Relaxed crystal structures

Nb3Mo (Fm-3m), relaxed in r2SCAN:
{"group": "Fm-3m", "cell": {"a": 6.514}, "sites": [["Nb", "4a", 0, 0, 0], ["Nb", "8c", 0.25, 0.25, 0.25], ["Mo", "4b", 0.5, 0.5, 0.5]]}

Mn2TiSi (Fm-3m), relaxed in r2SCAN:
{"group": "Fm-3m", "cell": {"a": 5.75}, "sites": [["Ti", "4a", 0, 0, 0], ["Mn", "8c", 0.25, 0.25, 0.25], ["Si", "4b", 0.5, 0.5, 0.5]]}

Fe2TiAl (Fm-3m), relaxed in r2SCAN:
{"group": "Fm-3m", "cell": {"a": 5.791}, "sites": [["Ti", "4a", 0, 0, 0], ["Fe", "8c", 0.25, 0.25, 0.25], ["Al", "4b", 0.5, 0.5, 0.5]]}

Fe2TiAl (Fm-3m), relaxed in PBEsol:
{"group": "Fm-3m", "cell": {"a": 5.759}, "sites": [["Ti", "4a", 0, 0, 0], ["Fe", "8c", 0.25, 0.25, 0.25], ["Al", "4b", 0.5, 0.5, 0.5]]}

ScFe2Sn (I4/mmm), relaxed in r2SCAN:
{"group": "I4/mmm", "cell": {"a": 4.41, "c": 6.605}, "sites": [["Sc", "2a", 0, 0, 0], ["Fe", "4d", 0, 0.5, 0.25], ["Sn", "2b", 0, 0, 0.5]]}

ScFe2Sn (Fm-3m), no spin, relaxed in r2SCAN:
{"group": "Fm-3m", "cell": {"a": 6.152}, "sites": [["Sc", "4a", 0, 0, 0], ["Fe", "8c", 0.25, 0.25, 0.25], ["Sn", "4b", 0.5, 0.5, 0.5]]}

ScCo2Sn (Fm-3m), relaxed in r2SCAN:
{"group": "Fm-3m", "cell": {"a": 6.218}, "sites": [["Sc", "4a", 0, 0, 0], ["Co", "8c", 0.25, 0.25, 0.25], ["Sn", "4b", 0.5, 0.5, 0.5]]}

Co2HfIn (Fm-3m), relaxed in r2SCAN:
{"group": "Fm-3m", "cell": {"a": 6.25}, "sites": [["Hf", "4a", 0, 0, 0], ["Co", "8c", 0.25, 0.25, 0.25], ["In", "4b", 0.5, 0.5, 0.5]]}

Co2TiIn (Fm-3m), relaxed in r2SCAN:
{"group": "Fm-3m", "cell": {"a": 6.079}, "sites": [["Ti", "4a", 0, 0, 0], ["Co", "8c", 0.25, 0.25, 0.25], ["In", "4b", 0.5, 0.5, 0.5]]}

ScCo2In (Fm-3m), relaxed in r2SCAN:
{"group": "Fm-3m", "cell": {"a": 6.271}, "sites": [["Sc", "4a", 0, 0, 0], ["Co", "8c", 0.25, 0.25, 0.25], ["In", "4b", 0.5, 0.5, 0.5]]}

MgCo2Sn (Fm-3m), relaxed in r2SCAN:
{"group": "Fm-3m", "cell": {"a": 6.124}, "sites": [["Mg", "4a", 0, 0, 0], ["Co", "8c", 0.25, 0.25, 0.25], ["Sn", "4b", 0.5, 0.5, 0.5]]}

Co2TiIn (Pmma), relaxed in r2SCAN:
{"group": "Pmma", "cell": {"a": 4.66, "b": 3.979, "c": 6.634}, "sites": [["Ti", "2e", 0.25, 0, 0.2605], ["Co", "2b", 0, 0.5, 0], ["Co", "2e", 0.25, 0, 0.9001], ["In", "2f", 0.25, 0.5, 0.6272]]}

Co2TiIn (P63/mmc), relaxed in r2SCAN:
{"group": "P6_3/mmc", "cell": {"a": 4.236, "c": 7.543}, "sites": [["Ti", "2a", 0, 0, 0], ["In", "2c", "1/3", "2/3", 0.25], ["Co", "4f", "1/3", "2/3", 0.598]]}
